Relaxed structures from a DFT study of interstitial N at the coincidence interface of IrAl(110) with Ta-terminated WC-type TaN(0001)

They can include metastable forms and reference structures, such as a clean host or a free molecule. Learned potentials proposed many of the starting structures, and made any amorphous part.

A periodic cell (Al54Ir54N49Ta64), relaxed in r2SCAN with the first 50 atoms held:
221
Lattice="8.9807 4.2335 0 -8.9807 8.4671 0 -0.5475 1.3397 24.128" pbc="T T T"
Ir -3.8 4.729 0.184
Ir -0.781 4.679 0.174
Ir 2.305 4.663 0.249
Al 0.721 6.828 0.224
Al 3.76 6.801 0.234
Al -5.242 6.853 0.241
Al -2.272 6.851 0.223
Ir -0.743 9.007 0.238
Ir 2.211 8.989 0.209
Al -2.178 2.548 0.258
Al 0.869 2.566 0.292
Al 3.873 2.607 0.28
Ir 5.349 4.683 0.311
Ir 8.356 4.711 0.299
Ir -6.637 8.971 0.268
Ir -3.69 8.994 0.253
Al -2.155 11.092 0.263
Al 0.787 11.089 0.253
N 6.431 4.882 20.532
N 3.621 5.139 20.525
N 0.834 5.423 20.512
N -1.95 5.707 20.502
N -4.744 5.977 20.511
N 5.324 7.54 20.527
N 2.542 7.819 20.501
N -0.244 8.087 20.492
N -3.048 8.346 20.498
N -5.87 8.606 20.514
N 1.433 10.465 20.53
N -1.383 10.711 20.544
N 0.279 13.097 20.529
N 1.943 2.751 20.558
N -0.867 3.027 20.556
N -4.211 10.957 20.553
Ta -1.684 7.385 21.946
Ta 0.398 1.987 22.042
Ta 4.907 4.146 22.007
Ta 2.093 4.402 21.99
Ta -0.686 4.708 21.983
Ta -3.432 4.993 21.979
Ta 6.559 6.486 22.028
Ta 3.816 6.78 21.996
Ta 1.089 7.094 21.966
Ta -4.498 7.653 21.966
Ta -7.346 7.911 21.991
Ta 2.78 9.493 21.986
Ta -0.026 9.739 22.005
Ta -2.857 9.975 22.02
Ta -5.717 10.211 22.03
Ta -1.227 12.38 22.002
Al -2.233 4.692 2.297
Al 0.772 4.695 2.301
Al 0.771 8.938 2.344
Al 3.755 8.93 2.318
Ir -0.702 2.577 2.4
Ir 2.304 2.572 2.431
Al 3.786 4.7 2.351
Al 6.794 4.702 2.392
Ir -6.699 6.834 2.42
Ir -3.719 6.828 2.389
Ir -0.734 6.816 2.363
Ir 2.263 6.816 2.363
Ir 5.269 6.817 2.382
Al -8.173 8.938 2.408
Al -5.185 8.942 2.397
Al -2.207 8.942 2.373
Ir -0.7 11.061 2.446
Ir -3.685 11.047 2.453
Al -2.212 2.584 4.48
Al 0.785 2.582 4.502
Al 3.78 2.58 4.524
Ir -3.715 4.701 4.469
Ir -0.718 4.697 4.46
Ir 2.277 4.696 4.481
Ir 5.271 4.701 4.513
Ir 8.266 4.701 4.53
Al -5.211 6.816 4.507
Al -2.222 6.812 4.479
Al 0.777 6.812 4.457
Al 3.771 6.815 4.465
Ir -6.7 8.931 4.539
Ir -3.711 8.927 4.527
Ir -0.718 8.928 4.499
Ir 2.275 8.933 4.48
Al -2.212 11.049 4.527
Al 0.782 11.051 4.524
Ir -0.721 2.577 6.599
Ir 2.27 2.576 6.628
Al -2.205 4.699 6.569
Al 0.785 4.695 6.576
Al 3.766 4.697 6.605
Al 6.752 4.698 6.628
Ir -6.713 6.813 6.633
Ir -3.717 6.814 6.609
Ir -0.71 6.813 6.565
Ir 2.279 6.818 6.568
Ir 5.271 6.819 6.585
Al -8.216 8.927 6.646
Al -2.225 8.926 6.62
Al 0.777 8.934 6.589
Al 3.779 8.937 6.586
Ir -3.724 11.045 6.64
Ir -0.736 11.048 6.63
Al -5.22 8.923 6.655
Ir -0.694 4.698 8.647
Al -2.221 2.592 8.739
Ir -3.686 4.707 8.665
Ir 2.274 4.712 8.688
Ir 5.242 4.712 8.721
Ir 8.213 4.704 8.741
Al -2.168 6.813 8.693
Al 0.808 6.813 8.695
Al 3.788 6.816 8.704
Ir -3.725 8.921 8.736
Ir -0.716 8.921 8.685
Ir 2.282 8.928 8.671
Al 0.76 2.577 8.763
Al 3.735 2.565 8.79
Al -5.229 6.825 8.832
Ir -6.747 8.922 8.754
Al -2.268 11.04 8.8
Al 0.694 11.051 8.772
Al 3.792 8.889 10.676
Al -2.105 4.694 10.823
Ir -3.456 6.803 10.832
Ir -0.595 6.798 10.799
Al -2.161 8.907 10.84
Al 0.809 8.893 10.8
Ir -0.753 2.634 10.882
Ir 2.194 2.625 10.903
Al 0.793 4.715 10.863
Al 3.726 4.721 10.877
Al 6.664 4.723 10.899
Ir 2.345 6.851 10.854
Ir 5.277 6.882 10.885
Al -5.261 8.893 10.877
Al -8.333 8.96 10.914
Ir -0.914 11.046 10.94
Ir -3.844 11.057 10.929
Ir 1.975 11.097 10.866
N -4.821 5.836 12.082
Ta -0.644 4.706 13.249
Ta 6.687 6.532 13.234
Ta 3.822 6.747 13.232
Ta 0.962 7.02 13.204
Ta -1.826 7.299 13.229
Ta -0.106 9.767 13.248
Ta 0.535 2.077 13.254
Ta 5.038 4.213 13.289
Ta 2.196 4.467 13.266
Ta -3.469 4.916 13.275
Ta -4.591 7.572 13.276
Ta -7.343 7.925 13.298
Ta 2.651 9.439 13.265
Ta -2.857 10.03 13.252
Ta -5.633 10.289 13.255
Ta -1.133 12.427 13.303
N 2 2.794 14.726
N -0.818 3.039 14.714
N 3.671 5.163 14.747
N 0.844 5.423 14.727
N -1.977 5.681 14.732
N -4.784 5.937 14.742
N 5.34 7.515 14.718
N 2.512 7.783 14.7
N -0.294 8.067 14.687
N -3.081 8.343 14.724
N -5.863 8.618 14.748
N 1.412 10.459 14.734
N -1.382 10.743 14.737
N -4.177 11.008 14.735
N 6.493 4.91 14.759
N -8.66 8.888 14.762
Ta 0.487 2.074 16.181
Ta 4.978 4.19 16.185
Ta 2.164 4.451 16.172
Ta -0.649 4.71 16.162
Ta -3.455 4.968 16.169
Ta 6.657 6.566 16.175
Ta 3.843 6.827 16.163
Ta 1.032 7.093 16.15
Ta -1.773 7.358 16.153
Ta -4.57 7.627 16.175
Ta -7.37 7.894 16.188
Ta 2.716 9.469 16.169
Ta -0.084 9.742 16.164
Ta -2.885 10.01 16.172
Ta -5.686 10.278 16.179
Ta -1.194 12.393 16.193
N 1.972 2.778 17.637
N -0.837 3.04 17.634
N 6.463 4.894 17.643
N 3.653 5.156 17.634
N 0.845 5.421 17.619
N -1.958 5.686 17.616
N -4.763 5.952 17.619
N 5.336 7.535 17.627
N 2.531 7.802 17.616
N -0.271 8.072 17.608
N -3.073 8.339 17.617
N -5.88 8.604 17.633
N -8.688 8.867 17.643
N 1.413 10.453 17.626
N -1.391 10.719 17.63
N -4.199 10.982 17.637
Ta 0.468 2.064 19.099
Ta 4.958 4.177 19.097
Ta 2.15 4.441 19.086
Ta -0.651 4.708 19.077
Ta -3.452 4.977 19.074
Ta 6.641 6.561 19.092
Ta 3.839 6.827 19.078
Ta 1.04 7.096 19.062
Ta -1.758 7.364 19.058
Ta -4.564 7.629 19.073
Ta -7.377 7.892 19.09
Ta 2.728 9.48 19.075
Ta -0.075 9.746 19.078
Ta -2.884 10.008 19.087
Ta -5.698 10.268 19.095
Ta -1.21 12.385 19.099

A periodic cell (Al54Ir54N49Ta64), relaxed in r2SCAN with the first 50 atoms held:
221
Lattice="8.9807 4.2335 0 -8.9807 8.4671 0 -0.5475 1.3397 24.128" pbc="T T T"
Ir -3.8 4.729 0.184
Ir -0.781 4.679 0.174
Ir 2.305 4.663 0.249
Al 0.721 6.828 0.224
Al 3.76 6.801 0.234
Al -5.242 6.853 0.241
Al -2.272 6.851 0.223
Ir -0.743 9.007 0.238
Ir 2.211 8.989 0.209
Al -2.178 2.548 0.258
Al 0.869 2.566 0.292
Al 3.873 2.607 0.28
Ir 5.349 4.683 0.311
Ir 8.356 4.711 0.299
Ir -6.637 8.971 0.268
Ir -3.69 8.994 0.253
Al -2.155 11.092 0.263
Al 0.787 11.089 0.253
N 6.431 4.882 20.532
N 3.621 5.139 20.525
N 0.834 5.423 20.512
N -1.95 5.707 20.502
N -4.744 5.977 20.511
N 5.324 7.54 20.527
N 2.542 7.819 20.501
N -0.244 8.087 20.492
N -3.048 8.346 20.498
N -5.87 8.606 20.514
N 1.433 10.465 20.53
N -1.383 10.711 20.544
N 0.279 13.097 20.529
N 1.943 2.751 20.558
N -0.867 3.027 20.556
N -4.211 10.957 20.553
Ta -1.684 7.385 21.946
Ta 0.398 1.987 22.042
Ta 4.907 4.146 22.007
Ta 2.093 4.402 21.99
Ta -0.686 4.708 21.983
Ta -3.432 4.993 21.979
Ta 6.559 6.486 22.028
Ta 3.816 6.78 21.996
Ta 1.089 7.094 21.966
Ta -4.498 7.653 21.966
Ta -7.346 7.911 21.991
Ta 2.78 9.493 21.986
Ta -0.026 9.739 22.005
Ta -2.857 9.975 22.02
Ta -5.717 10.211 22.03
Ta -1.227 12.38 22.002
Al -2.208 4.732 2.297
Al 0.797 4.736 2.303
Al 0.799 8.979 2.345
Al 3.781 8.969 2.318
Ir -0.676 2.621 2.401
Ir 2.332 2.616 2.428
Al 3.81 4.741 2.35
Al 6.819 4.745 2.389
Ir -6.671 6.876 2.415
Ir -3.689 6.869 2.384
Ir -0.705 6.857 2.363
Ir 2.288 6.856 2.363
Ir 5.294 6.857 2.381
Al -8.145 8.982 2.401
Al -5.155 8.985 2.39
Al -2.175 8.985 2.369
Ir -0.67 11.106 2.444
Ir -3.654 11.091 2.45
Al -2.164 2.658 4.481
Al 0.838 2.662 4.5
Al 3.836 2.66 4.52
Ir -3.659 4.769 4.466
Ir -0.666 4.774 4.467
Ir 2.328 4.773 4.482
Ir 5.324 4.775 4.51
Ir 8.321 4.779 4.525
Al -5.151 6.887 4.488
Al -2.16 6.886 4.472
Al 0.829 6.886 4.465
Al 3.821 6.885 4.468
Ir -6.643 9.009 4.523
Ir -3.645 9.003 4.512
Ir -0.659 9.003 4.499
Ir 2.33 9.002 4.479
Al -2.153 11.125 4.527
Al 0.834 11.123 4.515
Ir -0.649 2.687 6.598
Ir 2.35 2.69 6.618
Al -2.136 4.799 6.576
Al 0.852 4.803 6.589
Al 3.839 4.798 6.612
Al 6.828 4.799 6.622
Ir -6.622 6.914 6.598
Ir -3.627 6.915 6.581
Ir -0.637 6.93 6.582
Ir 2.352 6.908 6.578
Ir 5.342 6.908 6.589
Al -8.132 9.036 6.623
Al -5.108 9.035 6.601
Al -2.129 9.039 6.623
Al 0.862 9.036 6.601
Al 3.855 9.027 6.58
Ir -3.635 11.154 6.637
Ir -0.644 11.151 6.631
Al -2.134 2.718 8.742
Al 0.838 2.736 8.749
Ir -3.605 4.825 8.653
Ir 2.362 4.837 8.712
Ir 5.342 4.83 8.733
Ir 8.325 4.83 8.717
Ir -0.624 4.853 8.662
Al -5.078 6.932 8.722
Al -2.1 6.949 8.711
Al 0.889 6.95 8.713
Al 3.872 6.949 8.727
Ir 2.388 9.041 8.664
Ir -6.573 9.063 8.666
Ir -3.602 9.055 8.716
Ir -0.606 9.067 8.724
Al 0.903 11.181 8.743
Al 3.854 2.711 8.795
Al -2.141 11.177 8.825
Al -7.987 9.188 10.625
Ir -6.504 6.906 10.786
Ir -3.516 6.96 10.815
Ir -0.543 6.993 10.842
Al 3.949 9.108 10.846
Ir -0.545 11.173 10.839
Ir 2.292 2.788 10.908
Ir -0.711 2.854 10.86
Al -2.103 4.898 10.856
Al 0.846 4.889 10.862
Al 3.828 4.899 10.886
Al 6.786 4.889 10.886
Ir 2.403 7.007 10.862
Ir 5.345 7.038 10.869
Al -5.079 9.043 10.866
Al -2.047 9.07 10.855
Al 0.984 9.081 10.857
Ir -3.709 11.203 10.936
N 0.193 12.831 12.124
Ta 0.472 1.994 13.211
Ta -0.662 4.671 13.245
Ta -3.521 4.92 13.246
Ta 6.654 6.519 13.243
Ta 3.824 6.749 13.225
Ta 0.962 6.98 13.214
Ta -1.887 7.234 13.203
Ta -4.663 7.503 13.225
Ta 2.632 9.393 13.246
Ta 4.999 4.163 13.3
Ta 2.186 4.428 13.266
Ta -7.396 7.768 13.314
Ta -0.196 9.657 13.283
Ta -2.942 9.972 13.28
Ta -5.691 10.25 13.27
Ta -1.244 12.31 13.395
N 1.949 2.749 14.714
N -0.839 3.001 14.701
N 3.644 5.13 14.746
N 0.826 5.386 14.727
N -1.999 5.642 14.714
N -4.818 5.896 14.723
N 5.316 7.491 14.705
N 2.489 7.741 14.694
N -0.33 8.002 14.695
N -3.134 8.285 14.704
N -5.917 8.565 14.736
N 6.448 4.874 14.785
N -8.718 8.823 14.773
N 1.361 10.39 14.755
N -1.437 10.664 14.791
N -4.228 10.964 14.754
Ta -1.801 7.319 16.15
Ta 0.457 2.04 16.174
Ta 4.945 4.157 16.198
Ta 2.137 4.417 16.172
Ta -0.669 4.678 16.158
Ta -3.48 4.94 16.155
Ta 6.632 6.537 16.175
Ta 3.821 6.796 16.162
Ta 1.011 7.056 16.153
Ta -4.605 7.587 16.162
Ta -7.404 7.853 16.193
Ta 2.693 9.435 16.165
Ta -0.114 9.697 16.182
Ta -2.923 9.968 16.187
Ta -5.725 10.24 16.177
Ta -1.231 12.354 16.223
N 1.95 2.754 17.636
N -0.854 3.018 17.631
N 3.633 5.135 17.636
N 0.828 5.397 17.62
N -1.976 5.662 17.61
N -4.78 5.928 17.614
N 5.32 7.516 17.624
N 2.516 7.779 17.614
N -0.289 8.043 17.611
N -3.098 8.308 17.614
N -5.902 8.576 17.63
N -8.708 8.845 17.647
N 1.394 10.425 17.63
N -1.415 10.688 17.645
N -4.225 10.956 17.641
N 6.44 4.876 17.654
Ta 0.457 2.052 19.098
Ta 4.946 4.165 19.102
Ta 2.139 4.428 19.087
Ta -0.661 4.696 19.076
Ta -3.461 4.966 19.071
Ta 6.631 6.551 19.093
Ta 3.83 6.815 19.078
Ta 1.031 7.083 19.064
Ta -1.769 7.35 19.058
Ta -4.576 7.616 19.071
Ta -7.387 7.879 19.092
Ta 2.719 9.468 19.074
Ta -0.086 9.732 19.084
Ta -2.898 9.993 19.091
Ta -5.711 10.255 19.095
Ta -1.222 12.373 19.106

A slab (Al54Ir54N49Ta64), relaxed in r2SCAN with the first 50 atoms held:
221
Lattice="8.9807 4.2335 0 -8.9807 8.4671 0 0 0 34.85" pbc="T T F"
N -1.95 5.707 13.745
N 2.542 7.819 13.743
N -0.244 8.087 13.735
N -3.048 8.346 13.741
N 0.279 0.396 13.771
N 4.77 2.49 13.796
N 1.943 2.751 13.801
N -0.867 3.027 13.798
N 6.431 4.882 13.774
N 3.621 5.139 13.768
N 0.834 5.423 13.755
N -4.744 5.977 13.754
N 5.324 7.54 13.77
N -5.87 8.606 13.757
N 1.433 10.465 13.773
N -1.383 10.711 13.787
Ta 7.754 3.913 15.245
Ta 4.907 4.146 15.25
Ta 2.093 4.402 15.232
Ta -0.686 4.708 15.226
Ta -3.432 4.993 15.222
Ta 3.816 6.78 15.239
Ta 1.089 7.094 15.209
Ta -1.684 7.385 15.189
Ta -4.498 7.653 15.209
Ta -7.346 7.911 15.234
Ta 2.78 9.493 15.228
Ta -0.026 9.739 15.248
Ta 3.264 1.744 15.273
Ta 0.398 1.987 15.285
Ta 6.559 6.486 15.271
Ta -2.857 9.975 15.262
Ir -1.328 6.019 17.545
Ir 1.797 1.844 17.639
Al -2.725 3.888 17.629
Al 6.279 3.965 17.634
Ir 1.757 6.003 17.62
Ir -4.348 6.069 17.555
Al 3.213 8.14 17.605
Al -5.789 8.193 17.612
Al -2.82 8.19 17.594
Al 0.174 8.168 17.595
Ir -4.238 10.334 17.624
Ir -1.291 10.347 17.609
Ir 1.663 10.329 17.58
Al 0.239 12.428 17.623
Ir -1.173 1.817 17.67
Al 0.322 3.906 17.663
Al 3.326 3.947 17.651
Ir 4.801 6.023 17.682
N -3.091 8.363 5.303
Ta 3.27 1.819 6.526
Ta 0.479 2.071 6.508
Ta -2.33 2.344 6.51
Ta 7.768 3.934 6.509
Ta 4.964 4.205 6.513
Ta 2.167 4.449 6.511
Ta -0.635 4.705 6.507
Ta -3.453 4.973 6.517
Ta 3.843 6.836 6.503
Ta 1.048 7.092 6.502
Ta -1.774 7.363 6.46
Ta -4.581 7.634 6.46
Ta -7.406 7.894 6.511
Ta 2.708 9.471 6.504
Ta -0.084 9.752 6.521
Ta -2.904 9.993 6.457
N 0.28 0.399 7.988
N 4.775 2.523 7.986
N 1.974 2.774 7.984
N -0.835 3.042 7.985
N 6.459 4.904 7.987
N 3.655 5.163 7.987
N 0.853 5.42 7.981
N -1.954 5.685 7.979
N -4.773 5.952 7.977
N 5.338 7.55 7.978
N 2.53 7.806 7.979
N -0.272 8.066 7.978
N -3.084 8.335 7.974
N -5.898 8.597 7.983
N 1.396 10.45 7.975
N -1.403 10.725 7.983
Ta 3.283 1.799 9.417
Ta 0.474 2.063 9.419
Ta -2.332 2.332 9.416
Ta 7.769 3.919 9.417
Ta 4.965 4.182 9.417
Ta 2.16 4.443 9.416
Ta -0.646 4.709 9.41
Ta -3.453 4.979 9.406
Ta 3.843 6.829 9.41
Ta 1.038 7.091 9.405
Ta -1.767 7.357 9.397
Ta -4.579 7.622 9.401
Ta -7.385 7.887 9.413
Ta 2.72 9.475 9.407
Ta -0.09 9.739 9.409
Ta -2.893 10.008 9.407
N 0.283 0.395 10.876
N 4.775 2.511 10.876
N 1.965 2.771 10.879
N -0.842 3.036 10.876
N 6.455 4.891 10.88
N 3.649 5.154 10.874
N 0.846 5.418 10.868
N -1.958 5.687 10.862
N -4.764 5.955 10.861
N 5.335 7.538 10.87
N 2.534 7.805 10.862
N -0.271 8.071 10.858
N -3.078 8.337 10.856
N -5.888 8.598 10.868
N 1.41 10.454 10.867
N -1.398 10.717 10.871
Ta 3.279 1.799 12.336
Ta 0.465 2.061 12.34
Ta -2.342 2.326 12.335
Ta 7.766 3.916 12.337
Ta 4.955 4.175 12.337
Ta 2.148 4.438 12.329
Ta -0.653 4.707 12.321
Ta -3.453 4.978 12.316
Ta 3.838 6.826 12.322
Ta 1.04 7.096 12.309
Ta -1.76 7.364 12.301
Ta -4.567 7.629 12.312
Ta -7.38 7.891 12.328
Ta 2.727 9.482 12.317
Ta -0.077 9.747 12.321
Ta -2.888 10.006 12.326
Al -5.768 6.038 19.7
Al -2.776 6.035 19.68
Al 0.229 6.04 19.685
Al 3.242 6.046 19.731
Ir -1.275 8.158 19.735
Ir 1.72 8.159 19.737
Al -2.746 10.283 19.749
Al 0.231 10.278 19.724
Al 0.267 1.815 19.779
Al 3.255 1.817 19.77
Ir -1.245 3.923 19.771
Ir 1.762 3.918 19.798
Ir 4.756 3.924 19.818
Ir 7.74 3.936 19.812
Al 6.251 6.048 19.768
Ir -7.24 8.175 19.785
Ir -4.259 8.169 19.756
Ir 4.725 8.161 19.754
Ir -4.252 6.045 21.843
Ir -1.258 6.045 21.839
Ir -1.248 1.817 21.889
Ir 1.748 1.81 21.891
Al -2.753 3.933 21.869
Al 0.247 3.933 21.881
Al 3.246 3.93 21.896
Al 6.239 3.927 21.9
Ir 1.737 6.048 21.852
Ir 4.735 6.051 21.875
Al -5.743 8.156 21.88
Al -2.753 8.154 21.866
Al 0.237 8.156 21.856
Al 3.23 8.162 21.859
Ir -4.24 10.269 21.884
Ir -1.251 10.268 21.868
Ir 1.737 10.274 21.852
Al 0.248 12.392 21.893
Al 0.247 1.811 24.011
Al 3.242 1.807 24.011
Ir -1.253 3.932 23.967
Ir 1.742 3.93 23.974
Ir 4.737 3.927 23.98
Ir 7.731 3.924 23.98
Al -5.743 6.041 23.989
Al -2.751 6.043 23.985
Al 0.241 6.045 23.986
Al 3.235 6.047 23.995
Al 6.231 6.047 24.006
Ir -7.238 8.155 23.975
Ir -4.246 8.155 23.968
Ir -1.253 8.156 23.96
Ir 1.738 8.161 23.957
Ir 4.732 8.164 23.961
Al -2.747 10.272 24.006
Al 0.245 10.273 23.997
Ir -4.246 6.042 26.04
Ir -1.253 6.044 26.039
Ir 1.74 6.045 26.041
Ir 4.733 6.045 26.047
Ir -1.251 10.273 26.048
Ir 1.742 10.274 26.043
Ir -1.253 1.811 26.051
Ir 1.742 1.809 26.053
Al -2.75 3.928 26.14
Al 0.244 3.929 26.143
Al 3.238 3.928 26.148
Al -5.742 8.157 26.146
Al -2.749 8.157 26.141
Al 0.244 8.158 26.138
Al 3.237 8.161 26.137
Ir -4.244 10.274 26.053
Al 0.246 12.392 26.149
Al 6.232 3.926 26.151
Ir -1.254 3.927 28.125
Ir 1.74 3.927 28.127
Ir 4.734 3.926 28.13
Ir 7.73 3.925 28.131
Ir -7.238 8.157 28.129
Ir -4.244 8.157 28.127
Ir -1.252 8.158 28.124
Ir 1.742 8.159 28.122
Ir 4.734 8.16 28.123
Al -5.742 6.042 28.344
Al -2.749 6.042 28.342
Al 0.244 6.043 28.342
Al 3.236 6.043 28.345
Al 6.23 6.043 28.348
Al 0.246 10.274 28.348
Al 0.245 1.81 28.35
Al 3.239 1.808 28.351
Al -2.748 10.275 28.351

A slab (Al54Ir54N49Ta64), relaxed in r2SCAN with the first 50 atoms held:
221
Lattice="8.9807 4.2335 0 -8.9807 8.4671 0 0 0 34.85" pbc="T T F"
N -1.95 5.707 13.745
N 2.542 7.819 13.743
N -0.244 8.087 13.735
N -3.048 8.346 13.741
N 0.279 0.396 13.771
N 4.77 2.49 13.796
N 1.943 2.751 13.801
N -0.867 3.027 13.798
N 6.431 4.882 13.774
N 3.621 5.139 13.768
N 0.834 5.423 13.755
N -4.744 5.977 13.754
N 5.324 7.54 13.77
N -5.87 8.606 13.757
N 1.433 10.465 13.773
N -1.383 10.711 13.787
Ta 7.754 3.913 15.245
Ta 4.907 4.146 15.25
Ta 2.093 4.402 15.232
Ta -0.686 4.708 15.226
Ta -3.432 4.993 15.222
Ta 3.816 6.78 15.239
Ta 1.089 7.094 15.209
Ta -1.684 7.385 15.189
Ta -4.498 7.653 15.209
Ta -7.346 7.911 15.234
Ta 2.78 9.493 15.228
Ta -0.026 9.739 15.248
Ta 3.264 1.744 15.273
Ta 0.398 1.987 15.285
Ta 6.559 6.486 15.271
Ta -2.857 9.975 15.262
Ir -1.328 6.019 17.545
Ir 1.797 1.844 17.639
Al -2.725 3.888 17.629
Al 6.279 3.965 17.634
Ir 1.757 6.003 17.62
Ir -4.348 6.069 17.555
Al 3.213 8.14 17.605
Al -5.789 8.193 17.612
Al -2.82 8.19 17.594
Al 0.174 8.168 17.595
Ir -4.238 10.334 17.624
Ir -1.291 10.347 17.609
Ir 1.663 10.329 17.58
Al 0.239 12.428 17.623
Ir -1.173 1.817 17.67
Al 0.322 3.906 17.663
Al 3.326 3.947 17.651
Ir 4.801 6.023 17.682
Ta 0.681 6.672 4.982
N 1.76 8.118 5.545
Ta 3.283 1.824 6.503
Ta 0.455 2.076 6.508
Ta -2.399 2.348 6.503
Ta 7.759 3.899 6.503
Ta 4.934 4.211 6.494
Ta 2.06 4.49 6.519
Ta -0.643 4.701 6.534
Ta -3.487 4.969 6.516
Ta 3.556 6.93 6.513
Ta -1.668 7.335 6.52
Ta -4.537 7.672 6.506
Ta -7.396 7.887 6.514
Ta -0.016 9.56 6.49
Ta 2.736 9.567 6.538
Ta -2.839 9.988 6.501
N -1.383 10.7 7.95
N 0.274 0.39 7.978
N 4.772 2.525 7.959
N 1.956 2.762 7.98
N -0.864 3.007 7.984
N 6.439 4.891 7.966
N 3.619 5.187 7.97
N -1.96 5.688 7.999
N -4.741 5.98 8.002
N 5.319 7.551 7.971
N -0.307 8.105 8.039
N -3.083 8.353 7.976
N -5.886 8.614 7.972
N 1.419 10.472 8.004
N 0.818 5.329 8.066
N 2.589 7.867 8.09
Ta 1.041 7.09 9.333
Ta 3.278 1.805 9.411
Ta 0.464 2.052 9.418
Ta -2.342 2.323 9.411
Ta 7.764 3.913 9.407
Ta 4.955 4.186 9.405
Ta 2.15 4.433 9.417
Ta -0.651 4.695 9.421
Ta -3.447 4.982 9.417
Ta 3.846 6.837 9.418
Ta -1.764 7.367 9.407
Ta -4.569 7.636 9.411
Ta -7.383 7.893 9.415
Ta 2.736 9.488 9.433
Ta -0.086 9.741 9.406
Ta -2.894 10.013 9.405
N 0.278 0.392 10.876
N 4.773 2.514 10.871
N 1.961 2.767 10.88
N -0.848 3.027 10.882
N 6.452 4.886 10.874
N 3.649 5.152 10.881
N 0.843 5.418 10.866
N -1.959 5.688 10.875
N -4.756 5.963 10.876
N 5.336 7.538 10.877
N 2.533 7.806 10.865
N -0.262 8.072 10.85
N -3.076 8.345 10.863
N -5.887 8.604 10.871
N 1.411 10.462 10.88
N -1.396 10.718 10.869
Ta 3.278 1.8 12.334
Ta 0.463 2.06 12.34
Ta -2.343 2.324 12.334
Ta 7.765 3.916 12.334
Ta 4.953 4.176 12.334
Ta 2.147 4.438 12.327
Ta -0.652 4.706 12.321
Ta -3.451 4.979 12.32
Ta 3.838 6.826 12.321
Ta 1.041 7.095 12.293
Ta -1.757 7.366 12.302
Ta -4.565 7.632 12.316
Ta -7.381 7.892 12.329
Ta 2.728 9.482 12.32
Ta -0.077 9.747 12.319
Ta -2.888 10.009 12.326
Al -5.768 6.038 19.7
Al -2.776 6.036 19.68
Al 0.229 6.041 19.685
Al 3.242 6.046 19.731
Ir -1.275 8.158 19.735
Ir 1.72 8.159 19.738
Al -2.746 10.283 19.748
Al 0.231 10.278 19.723
Al 0.267 1.816 19.779
Al 3.255 1.817 19.769
Ir -1.245 3.924 19.772
Ir 1.762 3.918 19.798
Ir 4.756 3.924 19.818
Ir 7.74 3.937 19.812
Al 6.251 6.049 19.768
Ir -7.24 8.175 19.785
Ir -4.259 8.169 19.756
Ir 4.725 8.162 19.755
Ir -4.253 6.044 21.843
Ir -1.258 6.045 21.839
Ir -1.248 1.817 21.889
Ir 1.748 1.81 21.891
Al -2.753 3.933 21.869
Al 0.247 3.933 21.881
Al 3.246 3.93 21.896
Al 6.239 3.927 21.9
Ir 1.737 6.047 21.852
Ir 4.735 6.051 21.875
Al -5.743 8.156 21.88
Al -2.754 8.154 21.865
Al 0.237 8.156 21.856
Al 3.23 8.162 21.859
Ir -4.24 10.269 21.884
Ir -1.251 10.268 21.868
Ir 1.737 10.274 21.852
Al 0.248 12.392 21.893
Al 0.247 1.811 24.011
Al 3.242 1.807 24.011
Ir -1.253 3.932 23.967
Ir 1.742 3.93 23.974
Ir 4.737 3.926 23.98
Ir 7.731 3.923 23.98
Al -5.743 6.041 23.989
Al -2.751 6.043 23.984
Al 0.241 6.045 23.986
Al 3.235 6.047 23.995
Al 6.231 6.046 24.006
Ir -7.238 8.155 23.975
Ir -4.246 8.154 23.968
Ir -1.253 8.156 23.96
Ir 1.738 8.16 23.957
Ir 4.732 8.164 23.961
Al -2.747 10.272 24.006
Al 0.245 10.272 23.997
Ir -4.246 6.041 26.04
Ir -1.253 6.043 26.039
Ir 1.739 6.045 26.041
Ir 4.733 6.045 26.047
Ir -1.251 10.273 26.048
Ir 1.742 10.274 26.043
Ir -1.253 1.81 26.051
Ir 1.742 1.808 26.053
Al -2.751 3.928 26.14
Al 0.243 3.928 26.143
Al 3.238 3.927 26.148
Al -5.742 8.156 26.145
Al -2.749 8.156 26.141
Al 0.244 8.158 26.138
Al 3.237 8.16 26.137
Ir -4.244 10.274 26.053
Al 0.246 12.391 26.149
Al 6.232 3.926 26.151
Ir -1.254 3.926 28.125
Ir 1.739 3.927 28.127
Ir 4.734 3.926 28.13
Ir 7.729 3.924 28.131
Ir -7.238 8.157 28.129
Ir -4.245 8.156 28.127
Ir -1.251 8.157 28.124
Ir 1.741 8.159 28.122
Ir 4.734 8.159 28.123
Al -5.742 6.041 28.344
Al -2.749 6.042 28.341
Al 0.243 6.043 28.342
Al 3.236 6.043 28.345
Al 6.23 6.043 28.348
Al 0.246 10.274 28.348
Al 0.244 1.809 28.35
Al 3.239 1.808 28.351
Al -2.748 10.274 28.35
